Relaxed surfaces of BeSe (P63mc)

Miller indices refer to the conventional cell with roughly a = 3.6 Å, c = 11.9 Å. A slab's termination, or an adsorbate's site, needn't be the most stable one. Unless it was free, the lattice is the bulk crystal's, which may come from another functional.

A (11-20) slab (24 Be and 24 Se atoms), relaxed in r2SCAN+rVV10:
48
Lattice="6.2951 0 0 0 11.9313 0 0 0 22.9862" pbc="T T F"
Se 6.218 2.239 6.802
Se 0.077 8.204 6.802
Se 2.12 5.186 6.863
Se 4.175 11.152 6.863
Be 6.029 0.179 7.348
Be 0.266 6.144 7.348
Be 1.765 3.143 7.394
Be 4.53 9.109 7.394
Be 5.266 2.94 8.686
Be 3.124 5.913 8.703
Be 1.029 8.906 8.686
Be 3.171 11.878 8.703
Se 3.152 2.188 8.767
Se 5.23 5.184 8.762
Se 3.143 8.153 8.767
Se 1.065 11.15 8.762
Se 6.289 2.195 10.561
Be 2.101 2.939 10.608
Se 2.099 5.186 10.576
Be 6.289 5.93 10.6
Se 0.006 8.161 10.561
Be 4.194 8.905 10.608
Se 4.196 11.151 10.576
Be 0.006 11.896 10.6
Se 3.142 2.195 12.425
Be 5.249 2.939 12.378
Se 5.247 5.186 12.41
Be 3.141 5.93 12.387
Se 3.153 8.161 12.425
Be 1.046 8.905 12.378
Se 1.049 11.151 12.41
Be 3.154 11.896 12.387
Se 0.004 2.188 14.219
Se 2.082 5.184 14.224
Se 6.291 8.153 14.219
Se 4.213 11.15 14.224
Be 2.119 2.94 14.3
Be 6.271 5.913 14.283
Be 4.176 8.906 14.3
Be 0.024 11.878 14.283
Be 2.881 0.179 15.638
Be 4.912 3.143 15.592
Be 3.414 6.144 15.638
Be 1.383 9.109 15.592
Se 5.268 5.186 16.123
Se 1.028 11.152 16.123
Se 3.071 2.239 16.184
Se 3.224 8.204 16.184

A (21-30) slab (36 Be and 36 Se atoms), relaxed in r2SCAN+rVV10:
72
Lattice="9.6159 0 0 0 11.9313 0 0 0 24.2104" pbc="T T F"
Se 0.675 11.162 6.858
Se 2.701 2.235 7.193
Se 2.864 8.213 7.22
Be 0.973 9.16 7.447
Be 2.398 0.18 7.688
Se 4.837 5.178 7.667
Be 2.942 6.161 7.794
Se 6.826 11.181 8.015
Be 4.393 3.123 8.125
Be 8.882 0.024 8.431
Se 8.879 2.228 8.387
Se 8.918 8.168 8.475
Be 6.99 9.189 8.597
Be 1.301 2.835 8.835
Se 1.366 5.155 8.902
Be 9.074 6.093 8.986
Be 3.428 8.922 9.255
Se 3.447 11.155 9.335
Se 5.513 2.184 9.728
Be 5.482 5.904 9.654
Se 5.484 8.151 9.735
Be 5.539 11.88 9.652
Be 7.637 2.887 10.027
Se 7.541 5.161 10.125
Se 9.61 11.16 10.494
Be 0.014 8.945 10.587
Se 2.058 2.19 10.887
Be 2.067 5.923 10.944
Se 2.071 8.156 10.896
Be 2.051 11.895 10.931
Be 4.118 2.926 11.318
Se 4.131 5.178 11.301
Be 6.171 8.903 11.75
Se 6.181 11.147 11.698
Se 8.245 2.188 12.088
Be 8.232 5.924 12.138
Se 8.239 8.153 12.123
Be 8.252 11.89 12.072
Be 0.697 2.937 12.461
Se 0.688 5.181 12.512
Be 2.75 8.891 12.893
Se 2.738 11.144 12.91
Se 4.797 2.191 13.315
Be 4.817 5.929 13.28
Se 4.81 8.155 13.324
Be 4.801 11.889 13.266
Be 6.855 2.98 13.624
Se 6.874 5.194 13.717
Se 8.943 11.127 14.086
Be 8.848 8.853 14.183
Se 1.384 2.185 14.475
Se 1.356 8.149 14.482
Be 1.33 5.914 14.559
Be 1.386 11.869 14.556
Se 3.421 5.189 14.876
Be 3.441 2.956 14.955
Be 7.411 0.127 15.224
Se 5.502 11.121 15.308
Be 5.567 8.801 15.375
Be 9.494 3.224 15.613
Se 7.566 2.202 15.736
Be 7.602 5.99 15.779
Se 7.606 8.194 15.823
Be 2.476 9.088 16.085
Se 0.042 5.215 16.195
Be 3.927 0.196 16.416
Be 4.471 6.146 16.522
Se 2.032 11.144 16.544
Be 5.896 3.194 16.764
Se 4.004 2.247 16.991
Se 4.168 8.2 17.017
Se 6.193 5.196 17.353

A (10-10) slab (16 Be and 16 Se atoms), relaxed in r2SCAN+rVV10:
32
Lattice="3.6345 0 0 0 11.9313 0 0 0 26.4901" pbc="T T F"
Se 0 2.519 6.741
Be 0 4.504 7.353
Be 1.817 2.84 7.93
Se 1.817 5.49 7.912
Se 0 11.275 8.948
Be 0 9.302 9.567
Be 1.817 0.012 10.024
Se 1.817 2.271 10.06
Be 1.817 6.016 10.079
Se 1.817 8.264 10.141
Be 0 3.024 11.083
Se 0 5.283 11.117
Se 1.817 11.261 12.209
Be 1.817 9.039 12.284
Se 0 2.295 13.201
Be 0 6.026 13.239
Be 0 0.061 13.251
Se 0 8.26 13.289
Be 1.817 3.074 14.206
Se 1.817 5.296 14.281
Be 0 8.989 15.407
Se 0 11.249 15.374
Se 1.817 2.299 16.349
Be 1.817 0.05 16.412
Se 1.817 8.237 16.43
Be 1.817 5.978 16.466
Be 0 3.336 16.923
Se 0 5.309 17.542
Be 1.817 8.806 18.56
Se 1.817 11.456 18.578
Be 0 10.47 19.137
Se 0 8.484 19.749
